Relaxed point defects in Ga4GeSb2Se (I-42m)

Each is one defect in a periodic cell, named by the atoms that it adds and removes. Nearby atoms may have rearranged, and its site needn't be the most stable one. Unless it was free, the lattice is the bulk crystal's, which may come from another functional.

One interstitial Pd atom (Ga24Ge6PdSb12Se6, charge +2), relaxed in r2SCAN:
49
Lattice="2.9741 -8.9223 -5.9519 2.9741 8.9223 -5.9519 8.9223 -2.9741 5.9519" pbc="T T T"
Sb 5.879 -3.055 -8.932
Sb 8.94 -0.028 -8.912
Sb 5.96 2.927 -8.899
Ga 7.434 -1.548 -7.393
Ga 4.435 1.446 -7.376
Ga 4.462 -4.42 -7.172
Ge 8.892 -3.026 -6.05
Se 5.948 -0.042 -5.95
Se 6.027 -5.988 -5.862
Se 11.905 -0.039 -5.905
Ge 3.028 -2.989 -5.792
Ga 13.451 -4.399 -4.777
Ga 4.362 4.353 -4.651
Ga 10.302 -1.637 -4.621
Ga 7.515 1.522 -4.607
Ga 4.441 -7.503 -4.504
Ga 7.561 -4.403 -4.53
Ga 4.452 -1.538 -4.456
Pd 11.946 -5.935 -3.405
Sb 5.931 2.96 -3.058
Sb 11.84 -3.073 -2.96
Sb 8.916 -0.06 -3.031
Sb 9.013 -5.912 -2.883
Sb 5.999 -3.004 -2.923
Sb 2.984 0.029 -2.943
Ga 10.496 1.361 -1.532
Ga 7.338 4.543 -1.548
Ga 10.438 -10.422 -1.414
Ga 7.425 -7.435 -1.387
Ga 4.529 -4.552 -1.4
Ga 1.454 -1.46 -1.425
Ga 7.415 -1.435 -1.379
Ga 4.548 1.456 -1.404
Ga 10.496 -4.523 -1.213
Se 8.903 2.951 -0.267
Ge 11.881 -0.047 -0.093
Ge 0.076 0.06 -0.057
Ge 5.989 -5.957 -0.015
Se 2.976 -2.984 -0.011
Ge 5.929 -0.027 -0.023
Se 8.929 -2.926 0.08
Ga 7.38 1.425 1.273
Ga 7.389 -4.527 1.399
Ga 4.509 -1.437 1.401
Ga 10.5 -1.38 1.414
Ga 10.485 -7.419 1.467
Sb 5.978 -2.951 2.936
Sb 8.941 -5.946 2.954
Sb 8.997 0.087 3.046

One interstitial Pd atom (Ga24Ge6PdSb12Se6, charge +4), relaxed in r2SCAN:
49
Lattice="2.9741 -8.9223 -5.9519 2.9741 8.9223 -5.9519 8.9223 -2.9741 5.9519" pbc="T T T"
Sb 5.941 -3.076 -8.882
Sb 8.952 -0.037 -8.918
Ga 7.496 -1.556 -7.383
Ga 4.463 1.513 -7.388
Ga 4.556 -4.543 -7.221
Ge 8.911 -3.034 -6.011
Se 5.998 0.014 -5.997
Se 6.008 -6.027 -5.856
Se 11.86 -0.068 -5.922
Ga 13.485 -4.433 -4.659
Ga 10.291 -1.629 -4.589
Ga 4.508 -1.507 -4.649
Ga 7.542 1.551 -4.597
Ga 4.426 4.334 -4.644
Ga 4.429 -7.542 -4.5
Ga 7.536 -4.392 -4.539
Pd 11.904 -5.96 -3.144
Sb 2.988 -5.961 -3.021
Sb 5.956 -2.963 -2.981
Sb 2.986 -0.02 -3.02
Sb 8.925 -0.026 -3
Sb 5.962 2.958 -3.008
Sb 8.954 -5.896 -2.866
Sb 11.864 -3.012 -2.944
Ga 10.558 1.376 -1.527
Ga 10.408 -10.486 -1.368
Ga 7.403 -7.448 -1.38
Ga 4.517 -4.521 -1.438
Ga 1.48 -1.461 -1.437
Ga 7.387 -1.389 -1.399
Ga 4.544 1.421 -1.435
Ga 7.39 4.508 -1.446
Ga 10.345 -4.336 -1.278
Ge 11.857 -5.904 -0.086
Ge 11.911 -0.029 -0.072
Se 8.943 2.92 -0.1
Ge 5.977 -5.925 -0.042
Se 2.978 -2.987 -0.019
Ge 0.059 0.005 -0.03
Ge 5.886 -0.039 0.009
Se 8.875 -2.864 0.101
Ga 10.469 -7.454 1.319
Ga 7.36 1.401 1.322
Ga 7.383 -4.528 1.394
Ga 4.499 -1.486 1.412
Ga 10.509 -1.363 1.4
Sb 8.978 -5.932 2.915
Sb 5.965 -2.995 2.955
Sb 8.943 0.02 3.082

One interstitial Pd atom (Ga24Ge6PdSb12Se6), loosely relaxed in r2SCAN:
49
Lattice="2.9741 -8.9223 -5.9519 2.9741 8.9223 -5.9519 8.9223 -2.9741 5.9519" pbc="T T T"
Sb 6.033 -3 -8.868
Sb 8.925 -0.011 -8.912
Sb 5.957 2.965 -8.924
Ga 4.418 -4.43 -7.336
Ga 7.481 -1.483 -7.28
Ga 4.366 1.594 -7.346
Se 5.943 5.945 -5.957
Se 5.995 -5.992 -5.923
Ge 3.017 -2.997 -5.938
Ge 8.905 -2.96 -5.942
Se 5.923 0.038 -5.934
Se 11.885 0.009 -5.933
Ge 8.916 2.984 -5.934
Ga 4.396 4.388 -4.557
Ga 4.432 -7.496 -4.529
Ga 7.513 -4.422 -4.538
Ga 13.509 -4.353 -4.545
Ga 4.421 -1.562 -4.526
Ga 10.349 -1.564 -4.538
Ga 7.506 1.55 -4.526
Pd 12.371 -6.422 -3.733
Sb 8.916 -5.986 -2.977
Sb 5.964 -3 -2.977
Sb 11.915 -2.957 -2.98
Sb 2.997 -0.013 -2.981
Sb 8.92 -0.024 -2.991
Sb 5.934 2.967 -3.001
Ga 10.533 -4.588 -1.451
Ga 7.3 4.595 -1.482
Ga 7.347 -7.364 -1.391
Ga 4.522 -4.527 -1.396
Ga 7.402 -1.469 -1.406
Ga 1.431 -1.433 -1.42
Ga 4.543 1.414 -1.402
Ga 10.445 1.439 -1.448
Ga 10.417 -10.479 -1.338
Se 8.87 3.003 -0.219
Se 8.952 -3.001 -0.016
Ge 5.952 -0.054 -0.029
Ge 0.044 0.014 -0.005
Ge 11.852 0.039 -0.004
Ga 10.495 -7.37 1.417
Ga 7.393 -4.514 1.398
Ga 10.484 -1.456 1.396
Ga 4.515 -1.43 1.405
Ga 7.326 1.357 1.394
Sb 8.933 -5.95 2.955
Sb 5.959 -2.959 2.955
Sb 8.945 -0.099 3.017

One interstitial Pd atom (Ga24Ge6PdSb12Se6, charge +1, atomic moments summing to 0.7 μB), relaxed in r2SCAN:
49
Lattice="2.9741 -8.9223 -5.9519 2.9741 8.9223 -5.9519 8.9223 -2.9741 5.9519" pbc="T T T"
Sb 5.927 -3.021 -8.935
Sb 8.933 -0.025 -8.913
Sb 5.957 2.934 -8.904
Ga 7.47 -1.557 -7.36
Ga 4.421 1.479 -7.356
Ga 4.444 -4.408 -7.245
Ge 8.911 -3.02 -6.004
Se 5.946 5.936 -5.958
Se 6.008 -5.98 -5.896
Se 5.954 -0.028 -5.943
Se 11.905 -0.026 -5.919
Ge 3.022 -2.996 -5.838
Ga 13.49 -4.365 -4.7
Ga 10.324 -1.613 -4.588
Ga 7.51 1.533 -4.572
Ga 4.372 4.359 -4.605
Ga 4.442 -7.496 -4.514
Ga 7.537 -4.41 -4.524
Ga 4.441 -1.546 -4.481
Pd 11.961 -5.956 -3.48
Sb 11.873 -3.033 -2.976
Sb 2.989 0.015 -2.961
Sb 8.919 -0.049 -3.019
Sb 5.937 2.964 -3.029
Sb 8.963 -5.946 -2.919
Sb 5.979 -3.002 -2.941
Ga 10.491 1.37 -1.499
Ga 7.354 4.542 -1.507
Ga 10.452 -10.431 -1.41
Ga 7.394 -7.42 -1.38
Ga 4.527 -4.55 -1.394
Ga 1.453 -1.451 -1.422
Ga 7.413 -1.453 -1.39
Ga 4.542 1.441 -1.406
Ga 10.519 -4.564 -1.309
Se 8.909 2.952 -0.231
Ge 11.884 -0.035 -0.058
Ge 0.075 0.058 -0.055
Ge 5.973 -5.957 -0.001
Se 8.936 -2.959 0.041
Ge 5.931 -0.043 -0.036
Ga 7.346 1.399 1.315
Ga 7.391 -4.522 1.398
Ga 4.51 -1.437 1.403
Ga 10.484 -1.411 1.41
Ga 10.486 -7.408 1.456
Sb 5.976 -2.953 2.943
Sb 8.937 -5.948 2.958
Sb 8.973 0.048 3.01

One interstitial Pd atom (Ga24Ge6PdSb12Se6, charge +3, atomic moments summing to 0.7 μB), relaxed in r2SCAN:
49
Lattice="2.9741 -8.9223 -5.9519 2.9741 8.9223 -5.9519 8.9223 -2.9741 5.9519" pbc="T T T"
Sb 5.906 -3.069 -8.907
Sb 8.942 -0.025 -8.908
Sb 5.964 2.948 -8.931
Ga 7.464 -1.553 -7.391
Ga 4.451 1.483 -7.384
Ga 4.499 -4.481 -7.187
Ge 8.9 -3.03 -6.03
Se 5.97 -0.016 -5.974
Se 5.947 5.935 -5.963
Se 6.017 -6.005 -5.87
Ge 2.983 -2.967 -5.894
Se 11.885 -0.049 -5.912
Ga 13.476 -4.403 -4.716
Ga 10.295 -1.626 -4.609
Ga 4.482 -1.523 -4.55
Ga 7.523 1.532 -4.599
Ga 4.386 4.344 -4.649
Ga 4.439 -7.513 -4.503
Ga 7.543 -4.398 -4.536
Pd 11.923 -5.937 -3.315
Sb 5.978 -2.987 -2.95
Sb 11.853 -3.033 -2.959
Sb 2.987 -0.002 -2.977
Sb 8.919 -0.044 -3.014
Sb 5.944 2.964 -3.032
Sb 8.979 -5.906 -2.883
Ga 10.521 1.372 -1.526
Ga 7.365 4.53 -1.499
Ga 10.424 -10.447 -1.395
Ga 7.415 -7.438 -1.377
Ga 4.524 -4.536 -1.411
Ga 1.465 -1.46 -1.426
Ga 7.408 -1.425 -1.389
Ga 4.556 1.428 -1.424
Ga 10.44 -4.445 -1.256
Se 8.924 2.936 -0.184
Ge 11.892 -0.04 -0.086
Ge 5.98 -5.941 -0.018
Ge 0.072 0.043 -0.045
Ge 5.911 -0.046 -0.007
Se 8.913 -2.911 0.082
Ga 7.366 1.403 1.301
Ga 10.468 -7.434 1.409
Ga 7.386 -4.521 1.398
Ga 4.497 -1.457 1.412
Ga 10.51 -1.383 1.403
Sb 8.955 -5.933 2.94
Sb 5.971 -2.965 2.946
Sb 8.976 0.047 3.054
